Relaxed structures: Cmcm Sr3Sn2O7(100) on Pa-3 RuS2(100)

1 cell of Sr3Sn2O7(100) on 1 of RuS2(100), with [010] along [010]; the film is strained by −1.6% and −3.0% in the plane and +2.1% along its normal. The learned potential PET-MAD placed the film on the substrate, for up to three pairs of terminations. DFT then relaxed up to 6 Å on each side of the interface, with the rest of the substrate held and the rest of the film rigid, and the same atoms of each slab alone.

The interface (28 O, 16 Ru, 32 S, 8 Sn and 12 Sr atoms), relaxed in r2SCAN+rVV10:
96
Lattice="5.6178 0 0 0 5.6178 0 0 0 56" pbc="T T F"
S 4.988 0.564 7.077
S 3.441 3.375 7.081
Ru 5.586 2.696 7.778
Ru 2.845 5.503 7.78
S 2.179 2.099 8.284
S 0.631 4.908 8.285
S 4.995 2.156 9.848
S 3.435 4.965 9.852
Ru 2.824 2.804 10.492
Ru 5.607 5.613 10.491
S 2.17 0.631 11.133
S 0.641 3.44 11.131
S 4.989 0.629 12.675
S 3.438 3.438 12.675
Ru 2.809 0 13.304
Ru 0 2.809 13.304
S 2.18 2.18 13.932
S 0.629 4.989 13.932
S 4.989 2.18 15.484
S 3.438 4.989 15.484
Ru 0 0 16.113
Ru 2.809 2.809 16.113
S 2.18 0.629 16.741
S 0.629 3.438 16.741
S 4.989 0.629 18.293
S 3.438 3.438 18.293
Ru 2.809 0 18.922
Ru 0 2.809 18.922
S 2.18 2.18 19.55
S 0.629 4.989 19.55
S 4.989 2.18 21.102
S 3.438 4.989 21.102
Ru 0 0 21.73
Ru 2.809 2.809 21.73
S 2.18 0.629 22.359
S 0.629 3.438 22.359
S 4.983 0.629 23.898
S 3.446 3.438 23.898
Ru 5.614 2.799 24.533
Ru 2.815 5.608 24.533
S 2.189 2.178 25.18
S 0.622 4.987 25.18
S 4.986 2.101 26.735
S 3.444 4.91 26.735
Ru 2.782 2.701 27.287
Ru 0.03 5.51 27.287
S 2.144 0.598 27.854
S 0.667 3.407 27.854
O 3.097 2.575 30.143
O 5.344 5.382 30.144
Sr 5.551 2.246 30.356
Sr 2.893 5.055 30.354
O 1.674 0.784 32.018
O 1.151 3.593 32.023
Sn 2.808 2.441 32.206
Sn 0.017 5.25 32.206
O 4.443 1.266 32.487
O 4 4.074 32.489
O 2.484 2.433 34.263
Sr 5.603 2.551 34.281
O 0.341 5.253 34.262
Sr 2.839 5.359 34.281
O 4.225 1.092 36.014
O 4.217 3.901 36.007
Sn 2.814 2.491 36.315
Sn 0.01 5.303 36.315
O 1.416 1.084 36.581
O 1.408 3.892 36.567
Sr 5.602 2.494 38.206
Sr 2.84 5.296 38.206
O 3.092 2.501 38.379
O 5.351 5.293 38.379
O 0.284 2.496 40.625
O 2.538 5.298 40.625
Sr 2.792 2.496 40.797
Sr 0.033 5.298 40.798
O 4.221 1.089 42.425
O 4.22 3.897 42.431
Sn 0.004 2.492 42.688
Sn 2.82 5.303 42.689
O 1.411 1.088 42.988
O 1.412 3.897 42.996
O 5.303 2.424 44.744
Sr 2.799 2.56 44.723
O 3.139 5.248 44.743
Sr 0.026 5.372 44.725
O 1.696 1.329 46.568
O 1.129 4.138 46.565
Sn 5.616 2.446 46.8
Sn 2.827 5.254 46.799
O 4.524 0.745 46.971
O 3.918 3.552 46.963
Sr 2.754 2.295 48.699
Sr 0.079 5.104 48.701
O 0.237 2.525 48.843
O 2.588 5.325 48.843

The strained slab of Cmcm Sr3Sn2O7(100) alone (28 O, 8 Sn and 12 Sr atoms), relaxed in r2SCAN+rVV10:
48
Lattice="5.6178 0 0 0 5.6178 0 0 0 32" pbc="T T F"
O 3.044 2.518 6.657
O 5.411 5.322 6.659
Sr 5.567 2.3 6.802
Sr 2.896 5.11 6.8
O 1.726 0.737 8.54
O 1.112 3.546 8.547
Sn 2.813 2.442 8.702
Sn 0.026 5.251 8.702
O 4.514 1.329 8.927
O 3.941 4.138 8.931
O 2.505 2.422 10.759
Sr 0.001 2.551 10.78
O 0.332 5.245 10.76
Sr 2.838 5.361 10.779
O 4.231 1.086 12.514
O 4.223 3.895 12.507
Sn 2.82 2.485 12.815
Sn 0.016 5.296 12.815
O 1.422 1.078 13.081
O 1.413 3.886 13.066
Sr 5.608 2.487 14.705
Sr 2.846 5.29 14.706
O 3.098 2.495 14.879
O 5.356 5.287 14.878
O 0.29 2.49 17.124
O 2.544 5.291 17.125
Sr 2.797 2.49 17.297
Sr 0.038 5.292 17.298
O 4.227 1.082 18.925
O 4.226 3.891 18.93
Sn 0.01 2.485 19.188
Sn 2.826 5.297 19.188
O 1.417 1.082 19.488
O 1.418 3.891 19.496
O 5.309 2.418 21.244
Sr 2.805 2.553 21.223
O 3.145 5.242 21.243
Sr 0.032 5.366 21.225
O 1.702 1.323 23.068
O 1.135 4.132 23.064
Sn 0.004 2.439 23.3
Sn 2.833 5.248 23.299
O 4.529 0.739 23.47
O 3.924 3.546 23.462
Sr 2.76 2.289 25.199
Sr 0.085 5.098 25.201
O 0.243 2.519 25.342
O 2.594 5.319 25.343
